Relaxed point defects in GaInO3 (C2/m)

Each is one defect in a periodic cell, named by the atoms that it adds and removes. Nearby atoms may have rearranged, and its site needn't be the most stable one. Unless it was free, the lattice is the bulk crystal's, which may come from another functional.

One interstitial Ga atom (Ga19In18O54, charge +1), loosely relaxed in r2SCAN+rVV10:
91
Lattice="0 9.6614 0 7.7169 4.8307 -5.851 -11.6602 0 -5.9103" pbc="T T T"
O -4.777 6.438 -10.568
Ga -5.346 11.269 -10.547
O -4.481 9.619 -10.302
O -4.481 12.919 -10.304
In -2.346 9.658 -9.931
In -2.346 12.884 -9.932
In -3.1 6.441 -9.457
O -0.038 6.439 -9.375
O -6.746 4.825 -9.214
O -6.745 8.048 -9.215
O -0.222 9.644 -9.228
O -6.667 11.267 -9.195
O -0.223 12.896 -9.23
O -2.435 4.773 -8.366
O -2.436 8.112 -8.365
O -2.438 11.271 -8.429
In -6.78 3.239 -7.752
In -6.779 9.637 -7.755
In -0.296 4.817 -7.715
In -6.817 6.439 -7.699
In -0.296 8.065 -7.714
In -0.316 11.272 -7.697
O -4.565 6.44 -7.553
O 1.81 11.27 -7.392
O -4.69 3.206 -7.344
O 1.804 4.831 -7.349
O 1.804 8.049 -7.348
O -4.69 9.671 -7.344
Ga 2.718 6.439 -7.058
Ga 2.721 9.658 -7.078
Ga -3.744 11.269 -7.116
Ga 2.72 12.883 -7.079
Ga -3.753 4.772 -7.011
Ga -3.754 8.106 -7.01
O 5.561 4.772 -6.462
O -0.675 6.442 -6.464
O 5.562 8.105 -6.462
O -0.725 3.217 -6.405
O -7.194 4.802 -6.41
O -7.19 8.077 -6.411
O -0.724 9.667 -6.404
O 5.75 11.268 -6.369
O -7.09 1.607 -6.248
O -9.763 3.048 -5.361
O -9.678 6.438 -5.368
O -9.757 9.826 -5.365
O -3.123 4.863 -5.332
O 3.259 6.436 -5.32
O -3.122 8.012 -5.333
O 3.243 9.648 -5.327
O -3.348 11.268 -5.338
O 3.241 12.887 -5.328
Ga -8.61 1.607 -5.228
Ga -0.142 3.211 -4.675
Ga 6.081 4.743 -4.732
Ga -6.61 4.844 -4.675
Ga -0.19 6.442 -4.7
Ga -6.61 8.035 -4.674
Ga 6.083 8.132 -4.733
Ga -0.141 9.672 -4.673
Ga -6.099 1.608 -4.538
O -5.676 6.439 -4.525
O -5.56 3.33 -4.397
O 0.722 4.838 -4.395
O 0.724 8.044 -4.396
O -5.56 9.547 -4.394
O 0.776 11.272 -4.434
In 2.878 11.268 -4.054
In -3.461 3.253 -4.028
In 2.814 4.828 -4.031
In -3.607 6.438 -4.018
In 2.816 8.045 -4.032
In -3.461 9.622 -4.029
O -1.469 6.438 -3.351
O -1.429 3.202 -3.326
O -1.43 9.67 -3.326
O -3.734 1.608 -2.582
O 2.75 3.188 -2.497
O -3.685 4.851 -2.546
O 2.734 6.438 -2.525
O -3.684 8.025 -2.547
O 2.75 9.686 -2.5
In -1.587 4.855 -1.854
In -1.587 8.02 -1.853
In -1.657 1.607 -1.789
O 0.452 1.605 -1.528
O 0.507 4.833 -1.429
O 0.508 8.04 -1.431
Ga 1.353 3.212 -1.276
Ga 1.354 9.66 -1.277
Ga 1.445 6.436 -1.201

One interstitial Ga atom (Ga19In18O54, charge +4, atomic moments summing to 0.9 μB), loosely relaxed in r2SCAN+rVV10:
91
Lattice="0 9.6614 0 7.7169 4.8307 -5.851 -11.6602 0 -5.9103" pbc="T T T"
Ga -5.27 7.952 -10.668
Ga -5.271 11.374 -10.669
O -4.35 6.322 -10.48
O -4.345 13.003 -10.49
O -4.557 9.665 -10.188
In -2.355 9.667 -9.879
In -2.334 6.494 -9.739
In -2.332 12.84 -9.741
O -6.606 7.892 -9.347
O -6.607 11.44 -9.35
O -6.988 4.836 -9.177
O -0.222 6.431 -9.215
O -0.21 9.667 -9.202
O -0.222 12.902 -9.214
O -2.471 4.835 -8.375
O -2.42 8.103 -8.358
O -2.42 11.231 -8.359
In -6.346 9.666 -8.23
In -6.839 3.202 -7.704
In -0.329 4.836 -7.68
In -6.839 6.469 -7.704
In -0.272 8.075 -7.704
In -0.272 11.258 -7.703
O -4.713 3.18 -7.45
O -4.712 6.491 -7.447
O 1.776 4.835 -7.338
O 1.832 8.032 -7.252
O 1.832 11.299 -7.253
O -4.582 9.666 -7.233
Ga -3.857 4.835 -7.127
Ga 2.699 6.416 -7.072
Ga 2.726 9.666 -7.059
Ga 2.699 12.916 -7.071
Ga -3.699 8.023 -7.031
Ga -3.698 11.311 -7.033
Ga -8.619 9.664 -6.681
O -7.305 1.408 -6.472
O -0.763 3.197 -6.457
O -7.22 4.835 -6.453
O -0.765 6.475 -6.458
O 5.789 8.036 -6.461
O -7.306 8.261 -6.469
O 5.793 11.295 -6.463
O 5.847 4.834 -6.441
O -0.591 9.666 -6.378
Ga 7.713 4.839 -5.847
O -3.352 4.835 -5.386
O -9.729 3.206 -5.302
O 3.358 6.242 -5.299
O -9.724 6.466 -5.302
O -3.177 8.028 -5.308
O -9.794 9.668 -5.318
O 3.279 9.667 -5.316
O -3.181 11.305 -5.309
O 3.356 13.09 -5.298
Ga 4.659 4.835 -5.086
Ga -6.646 1.584 -4.698
Ga -0.243 3.193 -4.734
Ga -6.669 4.835 -4.709
Ga -0.243 6.481 -4.735
Ga -6.645 8.085 -4.696
Ga -0.086 9.668 -4.637
O -5.776 3.2 -4.518
O 0.642 4.837 -4.539
O -5.775 6.47 -4.516
O -5.719 9.666 -4.435
O 0.769 8.012 -4.317
O 0.77 11.323 -4.319
In -3.672 3.243 -4.062
In -3.671 6.428 -4.062
In 2.897 8.033 -4.065
In -3.615 9.666 -4.084
In 2.896 11.299 -4.063
In 2.392 4.835 -3.516
O -1.521 3.271 -3.406
O -1.52 6.4 -3.407
O -1.472 9.666 -3.388
O -3.72 1.6 -2.55
O -3.731 4.834 -2.565
O -3.72 8.07 -2.55
O 3.036 9.665 -2.589
O 2.665 3.055 -2.414
O 2.662 6.616 -2.416
In -1.609 1.662 -2.022
In -1.609 8.009 -2.023
In -1.586 4.834 -1.888
O 0.625 4.835 -1.585
O 0.406 1.491 -1.277
O 0.407 8.18 -1.273
Ga 1.328 3.119 -1.093
Ga 1.331 6.55 -1.092

One interstitial Ga atom (Ga19In18O54, charge +2, atomic moments summing to 0.7 μB), loosely relaxed in r2SCAN+rVV10:
91
Lattice="0 9.6614 0 7.7169 4.8307 -5.851 -11.6602 0 -5.9103" pbc="T T T"
O -4.771 6.439 -10.568
Ga -5.336 11.27 -10.544
O -4.474 9.613 -10.298
O -4.474 12.926 -10.299
In -2.344 9.656 -9.931
In -2.343 12.884 -9.932
In -3.106 6.442 -9.456
O -0.044 6.439 -9.384
O -6.741 4.828 -9.213
O -6.741 8.046 -9.213
O -0.231 9.64 -9.234
O -6.655 11.269 -9.19
O -0.232 12.9 -9.235
O -2.441 4.78 -8.377
O -2.441 8.103 -8.376
O -2.44 11.27 -8.433
In -6.775 3.24 -7.756
In -6.775 9.637 -7.758
In -0.291 4.816 -7.717
In -6.817 6.438 -7.699
In -0.291 8.065 -7.716
In -0.313 11.271 -7.7
O -4.56 6.44 -7.563
O -4.686 3.208 -7.352
O -4.686 9.671 -7.351
O 1.808 11.269 -7.388
O 1.804 4.83 -7.346
O 1.804 8.048 -7.346
Ga 2.721 6.438 -7.053
Ga 2.723 9.657 -7.071
Ga -3.742 11.27 -7.118
Ga 2.722 12.882 -7.072
Ga -3.754 4.773 -7.012
Ga -3.753 8.107 -7.01
O 5.575 4.776 -6.466
O -0.681 6.44 -6.474
O 5.575 8.101 -6.465
O -0.738 3.216 -6.413
O -7.186 4.801 -6.413
O -7.182 8.078 -6.414
O -0.737 9.665 -6.412
O 5.765 11.268 -6.365
O -7.085 1.607 -6.25
O -9.764 3.034 -5.357
O -9.681 6.438 -5.364
O -9.762 9.842 -5.359
O -3.133 4.865 -5.334
O 3.263 6.436 -5.314
O -3.131 8.012 -5.334
O 3.25 9.648 -5.319
O -3.389 11.27 -5.333
O 3.247 12.887 -5.319
Ga -8.599 1.608 -5.227
Ga -0.146 3.209 -4.683
Ga 6.077 4.744 -4.735
Ga -6.612 4.845 -4.675
Ga -0.194 6.44 -4.705
Ga -6.612 8.035 -4.674
Ga 6.079 8.132 -4.735
Ga -0.145 9.67 -4.68
Ga -6.085 1.609 -4.537
O -5.683 6.44 -4.524
O -5.568 3.332 -4.395
O 0.72 4.837 -4.398
O 0.721 8.043 -4.399
O -5.568 9.548 -4.393
O 0.774 11.271 -4.437
In -3.467 3.257 -4.025
In 2.811 4.827 -4.028
In -3.611 6.439 -4.015
In 2.812 8.046 -4.029
In -3.467 9.619 -4.026
In 2.877 11.267 -4.049
O -1.47 6.438 -3.353
O -1.43 3.203 -3.329
O -1.43 9.671 -3.329
O -3.738 1.608 -2.583
O 2.756 3.183 -2.483
O -3.685 4.852 -2.543
O 2.737 6.437 -2.521
O -3.685 8.025 -2.543
O 2.756 9.69 -2.485
In -1.584 4.856 -1.856
In -1.585 8.019 -1.854
In -1.656 1.607 -1.801
O 0.457 1.605 -1.525
O 0.513 4.83 -1.418
O 0.513 8.041 -1.418
Ga 1.349 3.21 -1.277
Ga 1.35 9.661 -1.278
Ga 1.446 6.436 -1.2

One interstitial In atom (Ga18In19O54, charge +3), loosely relaxed in r2SCAN+rVV10:
91
Lattice="0 9.6614 0 7.7169 4.8307 -5.851 -11.6602 0 -5.9103" pbc="T T T"
Ga -5.324 11.3 -10.553
Ga -5.323 4.822 -10.55
O -4.201 6.256 -10.361
O -4.188 9.875 -10.379
O -4.393 12.891 -10.413
In -2.099 6.357 -9.999
In -2.086 9.748 -10.009
In -2.326 12.881 -9.892
In -4.605 8.073 -9.569
O -6.686 8.052 -9.282
O -6.657 4.878 -9.238
O -0.118 6.45 -9.182
O -0.111 9.65 -9.184
O -6.655 11.223 -9.238
O -0.183 12.882 -9.182
O -2.532 8.052 -8.516
O -2.384 4.824 -8.433
O -2.381 11.272 -8.437
In -6.738 3.219 -7.736
In -0.304 4.808 -7.686
In -6.806 6.414 -7.659
In -0.335 8.051 -7.697
In -6.813 9.687 -7.654
In -0.301 11.294 -7.689
O -4.614 3.212 -7.457
O -4.623 6.53 -7.495
O -4.624 9.55 -7.511
O 1.815 4.84 -7.277
O 1.757 8.045 -7.337
O 1.816 11.252 -7.271
Ga -3.732 4.851 -7.152
Ga -3.73 11.234 -7.158
Ga 2.673 6.453 -7.118
Ga 2.674 9.637 -7.115
Ga 2.723 12.877 -7.05
Ga -3.603 8.039 -6.937
O -0.879 6.425 -6.477
O -0.875 9.68 -6.478
O -7.108 1.642 -6.396
O -0.672 3.219 -6.359
O -7.101 4.798 -6.397
O 5.736 4.848 -6.374
O -7.107 8.049 -6.437
O 5.729 11.262 -6.374
O 5.896 8.052 -6.291
O -9.623 3.219 -5.378
O -3.274 4.873 -5.381
O -9.488 6.538 -5.423
O -9.497 9.57 -5.418
O -3.272 11.22 -5.387
O 3.249 6.652 -5.294
O 3.248 9.443 -5.291
O 3.249 12.882 -5.305
O -3.102 8.047 -5.237
Ga 4.51 8.046 -5.195
Ga -6.522 1.627 -4.664
Ga -6.512 4.811 -4.666
Ga -0.345 6.377 -4.744
Ga -6.625 8.049 -4.671
Ga -0.344 9.733 -4.745
Ga -0.073 3.224 -4.638
O 0.491 8.054 -4.644
O -5.617 3.217 -4.386
O 0.78 4.896 -4.442
O -5.685 6.457 -4.416
O -5.687 9.644 -4.425
O 0.779 11.213 -4.436
In -3.5 3.216 -4.109
In 2.898 4.839 -4.032
In -3.612 6.42 -3.982
In -3.614 9.675 -3.986
In 2.9 11.262 -4.035
In 2.225 8.052 -3.647
O -1.415 3.222 -3.326
O -1.498 6.422 -3.308
O -1.5 9.682 -3.311
O -3.667 1.654 -2.506
O 2.801 3.219 -2.534
O -3.666 4.78 -2.502
O 2.758 6.395 -2.498
O -3.699 8.05 -2.514
O 2.755 9.708 -2.497
In -1.538 1.609 -1.825
In -1.538 4.836 -1.82
In -1.593 8.054 -1.808
O 0.638 8.05 -1.697
O 0.565 1.623 -1.492
O 0.568 4.815 -1.497
Ga 1.487 3.218 -1.203
Ga 1.434 6.405 -1.146
Ga 1.432 9.695 -1.145

One interstitial In atom (Ga18In19O54, charge +1), loosely relaxed in r2SCAN+rVV10:
91
Lattice="0 9.6614 0 7.7169 4.8307 -5.851 -11.6602 0 -5.9103" pbc="T T T"
Ga -5.417 11.272 -10.577
O -4.816 6.441 -10.517
O -4.543 9.643 -10.309
O -4.544 12.901 -10.309
In -2.417 9.674 -9.875
In -2.417 12.867 -9.877
In -3.056 6.44 -9.553
O 0.15 6.44 -9.322
O -6.752 4.839 -9.217
O -6.75 8.042 -9.218
O -0.258 9.673 -9.238
O -6.698 11.271 -9.209
O -0.259 12.868 -9.238
O -2.395 4.829 -8.376
O -2.397 8.053 -8.374
O -2.477 11.269 -8.376
In -6.736 3.254 -7.784
In -0.239 4.834 -7.777
In -0.237 8.043 -7.779
In -6.738 9.628 -7.785
In -6.796 6.442 -7.705
In -0.322 11.269 -7.698
O -4.551 6.44 -7.543
O -4.622 3.28 -7.427
O -4.624 9.599 -7.425
O 1.808 11.266 -7.36
O 1.831 4.811 -7.274
O 1.833 8.056 -7.275
Ga -3.855 11.27 -7.125
Ga -3.689 4.814 -7.018
Ga 2.73 6.432 -7.031
Ga -3.691 8.065 -7.016
Ga 2.739 9.667 -7.036
Ga 2.74 12.862 -7.033
O 5.585 4.777 -6.482
O -0.666 6.439 -6.494
O 5.583 8.104 -6.482
O -6.569 1.612 -6.372
O -0.748 3.232 -6.434
O -7.188 4.802 -6.419
O -7.185 8.083 -6.418
O -0.744 9.642 -6.436
O 5.721 11.27 -6.403
In -8.471 1.609 -5.416
O -9.982 3.133 -5.286
O -3.11 4.872 -5.321
O -9.73 6.438 -5.335
O 3.278 6.435 -5.291
O -3.11 8.008 -5.32
O -9.98 9.746 -5.289
O 3.265 9.657 -5.288
O -3.758 11.272 -5.274
O 3.266 12.876 -5.286
Ga -0.151 3.214 -4.707
Ga 6.066 4.749 -4.742
Ga -6.636 4.86 -4.674
Ga -0.205 6.433 -4.73
Ga -6.636 8.027 -4.673
Ga 6.068 8.132 -4.743
Ga -0.151 9.651 -4.708
Ga -5.847 1.612 -4.599
O -5.691 6.443 -4.507
O 0.754 11.264 -4.46
O 0.711 4.833 -4.405
O 0.713 8.034 -4.406
O -5.573 3.407 -4.303
O -5.574 9.479 -4.301
In -3.482 3.299 -3.988
In 2.797 4.832 -4.006
In -3.622 6.44 -4.011
In 2.798 8.041 -4.009
In -3.482 9.581 -3.988
In 2.844 11.267 -4.005
O -1.445 3.194 -3.359
O -1.472 6.438 -3.37
O -1.446 9.68 -3.361
O -3.732 1.608 -2.567
O 2.741 3.209 -2.478
O -3.677 4.874 -2.515
O 2.741 6.439 -2.497
O -3.677 8.004 -2.514
O 2.738 9.665 -2.483
In -1.568 4.862 -1.867
In -1.569 8.017 -1.866
In -1.648 1.609 -1.809
O 0.444 1.608 -1.541
O 0.51 4.844 -1.464
O 0.509 8.033 -1.465
Ga 1.343 3.217 -1.239
Ga 1.442 6.439 -1.18
Ga 1.342 9.66 -1.242

One interstitial In atom (Ga18In19O54, charge +2, atomic moments summing to 0.7 μB), loosely relaxed in r2SCAN+rVV10:
91
Lattice="0 9.6614 0 7.7169 4.8307 -5.851 -11.6602 0 -5.9103" pbc="T T T"
O -4.819 6.441 -10.561
Ga -5.382 11.271 -10.573
O -4.519 9.625 -10.312
O -4.518 12.917 -10.311
In -2.393 9.665 -9.896
In -2.392 12.877 -9.897
In -3.124 6.442 -9.51
O 0.187 6.439 -9.276
O -6.749 4.842 -9.218
O -6.748 8.038 -9.219
O -0.258 9.66 -9.242
O -6.666 11.27 -9.202
O -0.259 12.881 -9.241
O -2.413 4.817 -8.389
O -2.414 8.066 -8.388
O -2.459 11.27 -8.398
In -6.731 3.256 -7.794
In -0.24 4.826 -7.75
In -0.238 8.052 -7.753
In -6.73 9.625 -7.795
In -6.809 6.441 -7.697
In -0.309 11.269 -7.703
O -4.552 6.439 -7.551
O -4.639 3.253 -7.405
O -4.638 9.625 -7.403
O 1.832 4.808 -7.267
O 1.834 8.061 -7.267
O 1.812 11.265 -7.349
Ga -3.806 11.27 -7.136
Ga -3.702 4.798 -7.014
Ga 2.728 6.433 -7.031
Ga -3.703 8.08 -7.013
Ga 2.748 9.667 -7.028
Ga 2.745 12.863 -7.028
O 5.576 4.774 -6.491
O -0.674 6.439 -6.486
O 5.574 8.107 -6.492
O -0.761 3.221 -6.43
O -7.192 4.792 -6.421
O -7.189 8.091 -6.42
O -0.756 9.653 -6.431
O 5.735 11.27 -6.391
O -6.751 1.61 -6.34
In -8.487 1.61 -5.267
O -9.921 3.109 -5.34
O -3.114 4.867 -5.324
O -9.725 6.44 -5.343
O 3.284 6.435 -5.292
O -3.112 8.012 -5.324
O 3.282 9.654 -5.278
O -9.918 9.771 -5.342
O -3.782 11.272 -5.282
O 3.28 12.88 -5.278
Ga 6.055 4.744 -4.753
Ga 6.053 8.136 -4.755
Ga -0.151 3.21 -4.706
Ga -6.633 4.859 -4.677
Ga -0.2 6.435 -4.723
Ga -6.633 8.026 -4.675
Ga -0.151 9.657 -4.706
Ga -5.815 1.611 -4.629
O -5.694 6.442 -4.515
O 0.764 11.265 -4.454
O 0.715 4.83 -4.398
O 0.716 8.041 -4.398
O -5.577 3.401 -4.323
O -5.576 9.482 -4.322
In -3.483 3.3 -3.984
In 2.799 4.833 -4.009
In -3.623 6.439 -4.018
In 2.8 8.04 -4.011
In -3.484 9.579 -3.984
In 2.858 11.268 -4.008
O -1.445 3.191 -3.357
O -1.475 6.439 -3.371
O -1.446 9.684 -3.359
O -3.743 1.608 -2.578
O 2.759 3.183 -2.451
O -3.681 4.877 -2.518
O 2.739 6.438 -2.5
O -3.682 8 -2.518
O 2.758 9.691 -2.454
In -1.579 4.867 -1.872
In -1.581 8.013 -1.871
In -1.656 1.609 -1.812
O 0.448 1.607 -1.546
O 0.502 4.849 -1.46
O 0.501 8.028 -1.461
Ga 1.32 3.225 -1.277
Ga 1.321 9.65 -1.278
Ga 1.441 6.439 -1.187

O in place of one Ga atom (Ga17In18O55, charge +1, atomic moments summing to 1.7 μB), loosely relaxed in r2SCAN+rVV10:
90
Lattice="0 9.6614 0 7.7169 4.8307 -5.851 -11.6602 0 -5.9103" pbc="T T T"
Ga -5.358 4.828 -10.471
Ga -5.363 8.037 -10.532
Ga -5.407 11.224 -10.532
O -4.457 9.645 -10.264
O -4.466 6.439 -10.175
O -4.502 12.832 -10.124
In -2.315 9.648 -9.961
In -2.309 6.413 -9.949
In -2.328 12.883 -9.914
O -6.75 11.214 -9.253
O -6.723 4.83 -9.209
O -0.179 6.469 -9.219
O -6.689 8.012 -9.215
O -0.198 9.652 -9.225
O -0.204 12.866 -9.21
O -2.365 4.836 -8.533
O -2.408 8.036 -8.428
O -2.396 11.216 -8.445
O -4.747 2.972 -7.715
In -6.879 3.189 -7.738
In -0.399 4.839 -7.694
In -6.864 6.408 -7.731
In -0.303 8.05 -7.713
In -6.786 9.636 -7.727
In -0.317 11.271 -7.705
O 1.807 8.061 -7.4
O 1.803 11.279 -7.366
O 1.74 4.846 -7.345
O -4.646 9.563 -7.346
Ga -3.726 11.174 -7.171
O -4.607 6.432 -7.052
Ga 2.669 6.438 -7.087
Ga 2.697 9.668 -7.107
Ga 2.654 12.914 -7.063
Ga -3.576 8.093 -7.028
O -3.936 5.179 -6.841
O -7.156 1.582 -6.427
O -0.713 3.213 -6.396
O -7.162 4.811 -6.43
O -0.725 6.463 -6.395
O -7.114 8.013 -6.432
O 5.753 8.056 -6.372
O -0.716 9.66 -6.405
O 5.745 11.266 -6.373
O 5.804 4.828 -6.317
O -3.352 5.056 -5.584
O -9.682 3.201 -5.393
O -9.694 6.45 -5.389
O 3.221 6.438 -5.35
O -9.68 9.635 -5.423
O 3.24 9.649 -5.371
O -3.278 11.329 -5.41
O -3.115 8.096 -5.283
O 3.212 12.884 -5.332
Ga -6.604 1.608 -4.688
Ga -0.17 3.223 -4.662
Ga -6.614 4.843 -4.691
Ga -0.188 6.458 -4.655
Ga -6.623 8.06 -4.674
Ga -0.187 9.664 -4.656
O -5.666 3.237 -4.524
O 0.709 4.842 -4.377
O -5.701 6.45 -4.408
O 0.728 8.06 -4.388
O -5.69 9.66 -4.429
O 0.724 11.272 -4.39
In -3.613 3.224 -4.067
In 2.827 4.832 -4.051
In 2.852 8.048 -4.058
In 2.836 11.252 -4.061
In -3.639 6.553 -3.961
In -3.592 9.718 -4.048
O -1.541 3.247 -3.384
O -1.526 6.44 -3.341
O -1.495 9.688 -3.319
O -3.722 4.844 -2.637
O -3.712 1.628 -2.547
O 2.716 3.211 -2.546
O 2.716 6.437 -2.541
O -3.713 8.118 -2.499
O 2.741 9.638 -2.548
In -1.609 1.609 -1.804
In -1.593 4.832 -1.834
In -1.607 8.066 -1.801
O 0.502 1.607 -1.477
O 0.508 4.823 -1.471
O 0.493 8.043 -1.469
Ga 1.413 3.212 -1.218
Ga 1.408 6.44 -1.216
Ga 1.417 9.653 -1.24

O in place of one Ga atom (Ga17In18O55, charge -1), loosely relaxed in r2SCAN+rVV10:
90
Lattice="0 9.6614 0 7.7169 4.8307 -5.851 -11.6602 0 -5.9103" pbc="T T T"
Ga -5.344 4.823 -10.507
Ga -5.361 8.04 -10.539
Ga -5.391 11.25 -10.546
O -4.477 12.852 -10.371
O -4.466 9.651 -10.281
O -4.474 6.442 -10.19
In -2.312 6.38 -9.947
In -2.334 9.642 -9.931
In -2.366 12.877 -9.917
O -6.731 11.214 -9.263
O -6.701 4.826 -9.226
O -0.18 6.474 -9.216
O -6.685 8.012 -9.219
O -0.216 9.638 -9.223
O -0.195 12.832 -9.214
O -2.334 4.801 -8.603
O -2.434 8.026 -8.407
O -2.421 11.21 -8.429
In -6.763 3.18 -7.692
In -0.44 4.825 -7.724
In -6.812 6.385 -7.718
In -0.318 8.039 -7.712
In -6.783 9.644 -7.714
In -0.334 11.26 -7.719
O -4.78 3.038 -7.426
O 1.731 4.843 -7.371
O 1.795 8.06 -7.363
O -4.664 9.608 -7.344
O 1.793 11.267 -7.338
Ga 2.664 6.435 -7.108
Ga 2.707 9.661 -7.115
Ga -3.789 11.273 -7.144
Ga 2.634 12.909 -7.079
O -4.725 6.533 -6.953
Ga -3.651 8.103 -7.029
O -3.68 5.449 -6.828
O -7.284 1.553 -6.412
O -0.672 3.207 -6.397
O -7.241 4.814 -6.405
O 5.765 4.858 -6.352
O -0.678 6.442 -6.39
O -7.141 8.009 -6.436
O 5.759 8.054 -6.38
O -0.682 9.653 -6.405
O 5.712 11.246 -6.388
O -9.696 9.623 -5.465
O -9.732 3.193 -5.371
O -3.449 5.034 -5.442
O -9.711 6.433 -5.383
O 3.211 6.424 -5.361
O 3.247 9.644 -5.373
O -3.169 11.274 -5.39
O -3.095 8.104 -5.293
O 3.201 12.885 -5.345
Ga -6.634 1.592 -4.71
Ga -0.155 3.218 -4.66
Ga -6.613 4.832 -4.694
Ga -6.631 8.041 -4.683
Ga -0.177 9.658 -4.656
Ga -0.169 6.449 -4.649
O -5.697 9.65 -4.452
O -5.721 3.208 -4.438
O 0.732 4.833 -4.361
O 0.744 8.055 -4.397
O 0.738 11.266 -4.376
O -5.729 6.443 -4.341
In -3.628 3.235 -4.18
In 2.867 8.038 -4.063
In -3.591 9.711 -4.052
In 2.862 11.255 -4.058
In 2.86 4.821 -4.034
In -3.629 6.545 -3.985
O -1.536 3.249 -3.396
O -1.5 6.449 -3.331
O -1.479 9.672 -3.315
O -3.717 1.64 -2.567
O -3.712 4.823 -2.628
O 2.747 9.633 -2.57
O 2.764 3.205 -2.533
O 2.742 6.431 -2.54
O -3.716 8.109 -2.505
In -1.614 1.622 -1.837
In -1.594 4.826 -1.849
In -1.604 8.061 -1.782
O 0.506 1.613 -1.504
O 0.522 4.814 -1.48
O 0.51 8.028 -1.533
Ga 1.416 9.649 -1.266
Ga 1.447 3.205 -1.217
Ga 1.428 6.433 -1.214

O in place of one Ga atom (Ga17In18O55, charge -3), loosely relaxed in r2SCAN+rVV10:
90
Lattice="0 9.6614 0 7.7169 4.8307 -5.851 -11.6602 0 -5.9103" pbc="T T T"
Ga -5.384 4.828 -10.509
Ga -5.428 8.052 -10.533
Ga -5.429 11.266 -10.532
O -4.504 6.453 -10.351
O -4.503 12.866 -10.357
O -4.513 9.66 -10.256
In -2.399 6.408 -9.854
In -2.384 9.663 -9.916
In -2.399 12.917 -9.854
O -6.767 4.832 -9.276
O -0.222 6.487 -9.271
O -6.794 8.079 -9.284
O -0.219 9.663 -9.307
O -6.795 11.246 -9.286
O -0.222 12.845 -9.269
O -2.393 4.832 -8.477
O -2.423 8.084 -8.389
O -2.421 11.242 -8.388
In -0.295 8.097 -7.794
In -0.294 11.23 -7.796
In -6.785 3.218 -7.734
In -0.478 4.833 -7.67
In -6.784 6.448 -7.733
In -6.807 9.664 -7.747
O 1.75 4.837 -7.555
O -4.79 3.067 -7.483
O -4.791 6.597 -7.468
O 1.847 8.118 -7.506
O 1.846 11.205 -7.504
O -4.693 9.665 -7.341
Ga 2.534 6.439 -7.115
Ga -3.811 8.024 -7.104
Ga 2.753 9.663 -7.097
Ga -3.81 11.307 -7.103
Ga 2.522 12.89 -7.114
O -7.329 1.591 -6.458
O -7.328 4.832 -6.464
O -0.11 6.532 -6.498
O -7.329 8.076 -6.457
O -0.091 12.795 -6.499
O 5.702 8.073 -6.374
O -0.672 9.664 -6.43
O 5.703 11.247 -6.373
O 5.701 4.831 -6.348
O -1.661 4.826 -5.439
O 3.12 6.448 -5.38
O -3.152 8.047 -5.363
O -9.758 9.663 -5.392
O -3.148 11.283 -5.364
O 3.117 12.879 -5.381
O -9.777 3.198 -5.342
O -3.148 4.834 -5.296
O -9.776 6.465 -5.342
O 3.16 9.662 -5.332
Ga -6.681 1.61 -4.756
Ga -6.629 4.834 -4.789
Ga -6.681 8.064 -4.755
Ga -0.297 3.293 -4.69
Ga -0.3 6.367 -4.689
Ga -0.218 9.659 -4.654
O -5.722 9.668 -4.556
O -5.717 3.224 -4.536
O -5.722 6.446 -4.531
O 0.711 4.831 -4.279
O 0.64 8.038 -4.343
O 0.64 11.283 -4.342
In 2.812 4.832 -4.052
In -3.63 9.664 -4.075
In -3.638 3.186 -4.035
In -3.643 6.481 -4.035
In 2.753 8.042 -4.041
In 2.752 11.283 -4.044
O -1.52 3.168 -3.28
O -1.524 6.495 -3.281
O -1.537 9.661 -3.319
O -3.668 4.831 -2.566
O 2.683 9.662 -2.553
O -3.766 1.597 -2.544
O 2.722 3.219 -2.526
O 2.721 6.443 -2.525
O -3.772 8.068 -2.542
In -1.648 1.602 -1.798
In -1.581 4.831 -1.844
In -1.653 8.059 -1.796
O 0.481 1.613 -1.472
O 0.479 8.048 -1.473
O 0.513 4.831 -1.422
Ga 1.422 3.205 -1.194
Ga 1.42 6.457 -1.193
Ga 1.4 9.66 -1.212
